Relaxed surfaces of LiHgBi (Pnma)

Miller indices refer to the conventional cell with roughly a = 9.9 Å, b = 4.9 Å, c = 6.5 Å. A slab's termination, or an adsorbate's site, needn't be the most stable one. Unless it was free, the lattice is the bulk crystal's, which may come from another functional.

A (100) slab (8 Bi, 8 Hg and 8 Li atoms), relaxed in r2SCAN+D4:
24
Lattice="4.8616 0 0 0 6.5582 0 0 0 32.6129" pbc="T T F"
Bi 3.646 1.683 7.165
Li 1.215 0.03 7.914
Hg 1.215 2.836 8.424
Hg 3.646 6.239 9.3
Li 3.646 3.247 9.799
Bi 1.215 4.983 10.424
Bi 3.646 1.538 12.201
Li 1.215 3.284 12.817
Hg 1.215 0.324 13.362
Hg 3.646 3.596 14.279
Li 3.646 0 14.815
Bi 1.215 4.817 15.435
Bi 3.646 1.741 17.178
Li 1.215 0 17.798
Hg 1.215 2.962 18.334
Hg 3.646 6.234 19.251
Li 3.646 3.275 19.795
Bi 1.215 5.021 20.412
Bi 3.646 1.575 22.189
Li 1.215 3.311 22.814
Hg 1.215 0.319 23.313
Hg 3.646 3.723 24.189
Li 3.646 6.528 24.699
Bi 1.215 4.876 25.447

A (301) slab (16 Bi, 16 Hg and 16 Li atoms), relaxed in r2SCAN+D4 with the first 18 atoms held:
48
Lattice="4.8616 0 0 0 22.0448 0 0 0 26.5791" pbc="T T F"
Hg 3.646 7.838 11.343
Hg 3.646 19.444 11.639
Bi 3.646 2.362 11.806
Bi 1.215 6.226 11.815
Hg 1.215 11.189 11.982
Hg 1.215 0.751 12.277
Li 1.215 14.631 13.147
Li 1.215 3.625 13.155
Bi 1.215 20.02 13.216
Li 3.646 10.817 13.424
Bi 3.646 16.466 13.363
Li 3.646 21.855 13.433
Hg 3.646 13.691 14.302
Hg 3.646 3.253 14.597
Bi 3.646 8.215 14.764
Bi 1.215 12.079 14.773
Hg 1.215 17.042 14.941
Hg 1.215 6.604 15.236
Li 1.215 3.039 7.338
Bi 3.646 4.91 7.357
Li 3.646 21.417 7.865
Hg 3.646 2.164 8.379
Bi 3.646 18.729 8.777
Bi 1.215 0.583 8.919
Hg 1.215 5.327 9.008
Hg 1.215 17.178 9.308
Hg 3.646 13.419 9.393
Li 1.215 20.065 10.183
Li 1.215 8.836 10.277
Bi 3.646 10.544 10.293
Bi 1.215 14.454 10.321
Li 3.646 4.951 10.398
Li 3.646 16.295 10.437
Li 1.215 20.191 16.142
Li 1.215 9.49 16.181
Bi 1.215 3.898 16.287
Li 3.646 5.605 16.302
Bi 3.646 22.033 16.258
Li 3.646 16.421 16.396
Hg 1.215 1.022 17.186
Hg 3.646 19.308 17.271
Hg 3.646 9.114 17.571
Bi 3.646 13.858 17.661
Bi 1.215 17.757 17.802
Hg 1.215 12.278 18.2
Li 1.215 15.07 18.714
Bi 1.215 9.531 19.223
Li 3.646 11.402 19.241

A (410) slab (20 Bi, 20 Hg and 20 Li atoms), relaxed in r2SCAN+D4 with the first 36 atoms held:
60
Lattice="6.5582 0 0 0 21.8414 0 0 0 28.3865" pbc="T T F"
Li 3.288 4.129 11.657
Li 6.549 15.049 11.657
Hg 3.606 6.955 11.846
Bi 4.832 9.642 11.761
Hg 6.231 17.876 11.846
Bi 5.005 20.563 11.761
Hg 0.327 4.363 12.114
Hg 2.952 15.283 12.114
Bi 1.553 1.676 12.199
Bi 1.726 12.596 12.199
Li 0.009 7.189 12.303
Li 3.27 18.11 12.303
Li 6.549 10.721 13.87
Li 3.288 21.642 13.87
Bi 4.832 5.314 13.974
Bi 5.005 16.234 13.974
Hg 3.606 2.627 14.059
Hg 6.231 13.548 14.059
Hg 0.327 0.034 14.327
Hg 2.952 10.955 14.327
Bi 1.726 8.268 14.412
Bi 1.553 19.189 14.412
Li 0.009 2.861 14.516
Li 3.27 13.781 14.516
Li 6.549 6.392 16.084
Li 3.288 17.313 16.084
Bi 4.832 0.985 16.188
Bi 5.005 11.906 16.188
Hg 6.231 9.219 16.272
Hg 3.606 20.14 16.272
Hg 2.952 6.626 16.541
Hg 0.327 17.547 16.541
Bi 1.726 3.939 16.626
Bi 1.553 14.86 16.626
Li 3.27 9.453 16.73
Li 0.009 20.374 16.73
Bi 1.48 21.003 7.647
Hg 3.208 1.196 8.419
Li 1.262 3.032 9.344
Bi 4.891 3.254 9.304
Hg 6.226 0.498 9.514
Li 0.07 19.466 9.633
Bi 1.646 5.936 9.897
Hg 6.451 8.251 9.883
Hg 2.88 19.796 9.929
Bi 1.71 16.929 10.001
Li 4.596 1.543 11.57
Li 1.931 9.694 11.571
Li 4.627 3.888 16.816
Li 1.962 12.039 16.817
Bi 4.848 18.494 18.386
Hg 0.108 5.331 18.503
Bi 4.912 7.645 18.49
Hg 3.678 15.627 18.458
Li 6.488 15.957 18.754
Hg 0.333 13.083 18.872
Li 5.297 10.55 19.042
Bi 1.668 10.328 19.083
Hg 3.35 12.385 19.968
Bi 5.078 14.42 20.739
